Relaxed surfaces of CsCuMo3O10 (Pnma)

Miller indices refer to the conventional cell with roughly a = 8.7 Å, b = 7.6 Å, c = 14.0 Å. A slab's termination, or an adsorbate's site, needn't be the most stable one. Unless it was free, the lattice is the bulk crystal's, which may come from another functional.

A (001) slab with CO added as an adsorbate (1 C, 4 Cs, 4 Cu, 12 Mo and 41 O atoms), relaxed in r2SCAN+U with the first 15 atoms held:
62
Lattice="7.5847 0 0 0 8.7254 0 0 0 29.5883" pbc="T T F"
O 4.063 3.449 6.929
O 7.179 3.729 6.899
O 1.959 5.853 6.927
Cu 1.756 0.55 8.547
O 0.303 1.628 8.452
Mo 7.465 3.358 8.504
Mo 3.765 3.214 8.558
Mo 1.945 5.819 8.608
Cs 5.642 7.883 8.559
O 3.431 1.477 8.706
O 1.874 3.666 8.686
O 5.653 3.156 9.12
O 3.727 5.29 9.108
O 0.114 5.354 9.07
O 1.998 7.528 9.061
O 3.903 3.325 10.948
O 7.469 3.376 10.896
O 1.909 5.439 10.956
O 5.723 1.09 11.171
O 5.69 5.051 11.209
O 4.12 7.189 11.292
O 7.262 7.166 11.261
Mo 5.687 2.841 11.38
Mo 0.038 5.453 11.419
Mo 3.804 5.468 11.429
Cs 1.926 0.909 11.646
Cu 5.708 8.141 12.168
O 5.716 3.052 13.104
O 0.204 5.211 13.092
O 3.604 5.207 13.096
O 5.69 7.48 13.945
O 0.205 0.879 14
O 3.605 0.855 14.04
Cu 5.716 3.803 14.842
Cs 1.892 5.176 15.597
Mo 0.051 1.12 15.673
Mo 3.836 1.157 15.696
Mo 5.704 7.222 15.659
O 7.246 2.824 15.827
O 4.147 2.879 15.79
O 5.744 5.47 15.834
O 5.702 0.708 15.901
O 1.914 1.158 16.138
O 7.493 7.746 16.121
O 3.922 7.697 16.165
O 3.719 0.983 17.949
O 5.716 7.469 17.916
O 0.127 0.936 18.003
O 1.885 3.221 18.133
O 0.429 5.881 18.347
O 1.927 8.013 18.305
O 3.437 5.82 18.357
Mo 3.799 7.543 18.432
Mo 1.932 1.483 18.456
Cs 5.738 3.518 18.48
Mo 7.562 7.587 18.467
Cu 1.897 4.865 19.254
O 1.961 1.409 20.139
O 4.117 7.832 20.055
O 7.321 7.82 20.109
C 1.913 4.785 21.04
O 1.923 4.745 22.172

A (001) slab with H2O added as an adsorbate (4 Cs, 4 Cu, 2 H, 12 Mo and 41 O atoms), relaxed in r2SCAN+U with the first 15 atoms held:
63
Lattice="7.5847 0 0 0 8.7254 0 0 0 29.5883" pbc="T T F"
O 4.063 3.449 6.929
O 7.179 3.729 6.899
O 1.959 5.853 6.927
Cu 1.756 0.55 8.547
O 0.303 1.628 8.452
Mo 7.465 3.358 8.504
Mo 3.765 3.214 8.558
Mo 1.945 5.819 8.608
Cs 5.642 7.883 8.559
O 3.431 1.477 8.706
O 1.874 3.666 8.686
O 5.653 3.156 9.12
O 3.727 5.29 9.108
O 0.114 5.354 9.07
O 1.998 7.528 9.061
O 3.904 3.325 10.948
O 7.468 3.379 10.893
O 1.911 5.45 10.951
O 5.726 1.093 11.197
O 5.689 5.06 11.186
O 4.124 7.201 11.296
O 7.258 7.177 11.255
Mo 5.687 2.846 11.39
Mo 0.033 5.464 11.4
Mo 3.809 5.478 11.414
Cs 1.908 0.932 11.65
Cu 5.702 8.143 12.204
O 5.718 3.076 13.111
O 0.193 5.212 13.073
O 3.618 5.202 13.081
O 0.194 0.845 14.017
O 3.615 0.837 14.018
O 5.722 7.456 13.976
Cu 5.714 3.787 14.878
Cs 1.898 5.289 15.444
Mo 0.037 1.113 15.687
Mo 3.818 1.135 15.68
Mo 5.688 7.213 15.696
O 7.264 2.824 15.82
O 4.12 2.857 15.778
O 5.691 0.707 15.905
O 5.741 5.463 15.871
O 1.91 1.104 16.137
O 3.905 7.677 16.143
O 7.469 7.748 16.214
O 3.728 0.922 17.949
O 0.126 1.003 18.018
O 2.005 3.171 18.047
O 5.651 7.511 17.962
O 3.418 5.831 18.356
O 1.872 8.027 18.38
Mo 1.959 1.457 18.472
Mo 3.755 7.563 18.498
Cs 5.639 3.54 18.61
Cu 1.736 4.912 18.553
O 0.305 6.009 18.649
Mo 7.46 7.731 18.564
O 4.048 7.805 20.135
O 2.012 1.459 20.156
O 7.16 8.129 20.171
H 6.018 0.94 20.917
O 5.364 1.651 20.918
H 4.531 1.183 21.042

A (001) slab with H2O added as an adsorbate (4 Cs, 4 Cu, 2 H, 12 Mo and 41 O atoms), relaxed in r2SCAN+U with the first 15 atoms held:
63
Lattice="7.5847 0 0 0 8.7254 0 0 0 29.5883" pbc="T T F"
O 4.063 3.449 6.929
O 7.179 3.729 6.899
O 1.959 5.853 6.927
Cu 1.756 0.55 8.547
O 0.303 1.628 8.452
Mo 7.465 3.358 8.504
Mo 3.765 3.214 8.558
Mo 1.945 5.819 8.608
Cs 5.642 7.883 8.559
O 3.431 1.477 8.706
O 1.874 3.666 8.686
O 5.653 3.156 9.12
O 3.727 5.29 9.108
O 0.114 5.354 9.07
O 1.998 7.528 9.061
O 3.904 3.324 10.946
O 7.467 3.377 10.893
O 1.91 5.449 10.951
O 5.727 1.092 11.198
O 5.689 5.059 11.185
O 4.124 7.201 11.296
O 7.258 7.176 11.256
Mo 5.686 2.845 11.389
Mo 0.032 5.464 11.4
Mo 3.809 5.478 11.413
Cs 1.904 0.933 11.651
Cu 5.703 8.142 12.207
O 5.715 3.075 13.109
O 0.19 5.21 13.073
O 3.616 5.201 13.079
O 0.194 0.835 14.021
O 3.612 0.824 14.019
O 5.724 7.447 13.978
Cu 5.708 3.773 14.881
Cs 1.895 5.272 15.442
Mo 0.037 1.099 15.691
Mo 3.816 1.122 15.681
Mo 5.684 7.203 15.696
O 4.118 2.845 15.78
O 7.259 2.81 15.825
O 5.687 0.695 15.908
O 5.741 5.453 15.872
O 1.908 1.094 16.142
O 3.901 7.664 16.139
O 7.466 7.741 16.219
O 3.724 0.905 17.953
O 0.124 0.993 18.027
O 5.644 7.497 17.963
O 1.998 3.158 18.052
O 3.413 5.816 18.343
O 1.865 8.014 18.386
Mo 1.957 1.444 18.479
Mo 3.745 7.548 18.499
Cs 5.645 3.536 18.601
Cu 1.731 4.901 18.556
Mo 7.451 7.722 18.569
O 0.3 6.001 18.663
O 4.041 7.773 20.137
O 2.02 1.443 20.163
O 7.142 8.124 20.173
H 5.905 0.901 20.913
O 5.294 1.65 20.904
H 4.434 1.242 21.048

A (001) slab (4 Cs, 4 Cu, 12 Mo and 40 O atoms), relaxed in r2SCAN+U with the first 15 atoms held:
60
Lattice="7.5847 0 0 0 8.7254 0 0 0 29.5883" pbc="T T F"
O 4.063 3.449 6.929
O 7.179 3.729 6.899
O 1.959 5.853 6.927
Cu 1.756 0.55 8.547
O 0.303 1.628 8.452
Mo 7.465 3.358 8.504
Mo 3.765 3.214 8.558
Mo 1.945 5.819 8.608
Cs 5.642 7.883 8.559
O 3.431 1.477 8.706
O 1.874 3.666 8.686
O 5.653 3.156 9.12
O 3.727 5.29 9.108
O 0.114 5.354 9.07
O 1.998 7.528 9.061
O 3.904 3.324 10.946
O 7.467 3.378 10.893
O 1.91 5.45 10.951
O 5.727 1.093 11.2
O 5.689 5.06 11.184
O 4.123 7.201 11.295
O 7.258 7.176 11.258
Mo 5.686 2.846 11.39
Mo 0.032 5.463 11.401
Mo 3.809 5.479 11.412
Cs 1.903 0.934 11.646
Cu 5.704 8.144 12.209
O 5.714 3.079 13.11
O 0.191 5.209 13.074
O 3.618 5.202 13.078
O 3.618 0.838 14.011
O 0.192 0.851 14.012
O 5.714 7.443 13.977
Cu 5.707 3.78 14.88
Cs 1.9 5.303 15.44
Mo 0.037 1.1 15.685
Mo 3.813 1.12 15.677
Mo 5.687 7.21 15.698
O 4.123 2.843 15.791
O 7.257 2.812 15.834
O 5.69 0.698 15.902
O 5.731 5.457 15.887
O 1.911 1.089 16.137
O 3.905 7.685 16.145
O 7.469 7.745 16.193
O 3.73 0.931 17.976
O 0.116 0.992 18.023
O 1.999 3.165 18.027
O 5.657 7.522 17.968
O 3.436 5.841 18.384
O 1.877 8.03 18.402
Mo 1.947 1.457 18.482
Cs 5.645 3.524 18.529
Cu 1.764 4.915 18.54
Mo 3.768 7.579 18.528
O 0.308 5.991 18.627
Mo 7.468 7.72 18.584
O 1.967 1.492 20.163
O 4.068 7.817 20.157
O 7.185 8.084 20.19
